Relaxed crystal structures

LiFeO2 (I41/amd), relaxed in PBE+U:
{"group": "I4_1/amd", "origin": 1, "cell": {"a": 4.086, "c": 8.913}, "sites": [["Fe", "4a", 0, 0, 0], ["Li", "4b", 0, 0, 0.5], ["O", "8e", 0, 0, 0.2296]]}

LiFeO2 (P4/mmm), relaxed in r2SCAN+U:
{"group": "P4/mmm", "cell": {"a": 2.978, "c": 3.88}, "sites": [["Fe", "1a", 0, 0, 0], ["Li", "1d", 0.5, 0.5, 0.5], ["O", "1c", 0.5, 0.5, 0], ["O", "1b", 0, 0, 0.5]]}

LiFeO2 (Pnnm), relaxed in r2SCAN+U:
{"group": "Pnnm", "cell": {"a": 4.93, "b": 4.892, "c": 2.89}, "sites": [["Fe", "2a", 0, 0, 0], ["Li", "2d", 0, 0.5, 0.5], ["O", "4g", 0.2686, 0.3275, 0]]}

LiFeO2 (Pbcn), relaxed in r2SCAN+U:
{"group": "Pbcn", "cell": {"a": 4.909, "b": 5.683, "c": 4.941}, "sites": [["Fe", "4c", 0, 0.1404, 0.25], ["Li", "4c", 0, 0.6195, 0.25], ["O", "8d", 0.2617, 0.3748, 0.4153]]}

LiFeO2 (P-31m), relaxed in r2SCAN+U:
{"group": "P-31m", "cell": {"a": 4.937, "c": 4.896}, "sites": [["Fe", "1a", 0, 0, 0], ["Fe", "2d", "1/3", "2/3", 0.5], ["Li", "1b", 0, 0, 0.5], ["Li", "2c", "1/3", "2/3", 0], ["O", "6k", 0.3315, 0, 0.2558]]}

LiFeO2 (R-3m), relaxed in r2SCAN+U:
{"group": "R-3m", "cell": {"a": 3.918, "c": 7.682}, "sites": [["Li", "3a", 0, 0, 0], ["Fe", "3b", 0, 0, 0.5], ["O", "6c", 0, 0, 0.2491]]}

LiFeO2 (Pnma), relaxed in r2SCAN+U:
{"group": "Pnma", "cell": {"a": 9.854, "b": 2.91, "c": 5.003}, "sites": [["Fe", "4c", 0.1352, 0.25, 1.0076], ["Li", "4c", 0.1087, 0.25, 0.5036], ["O", "4c", 0.7873, 0.25, 0.2278], ["O", "4c", 0.9595, 0.25, 0.7744]]}
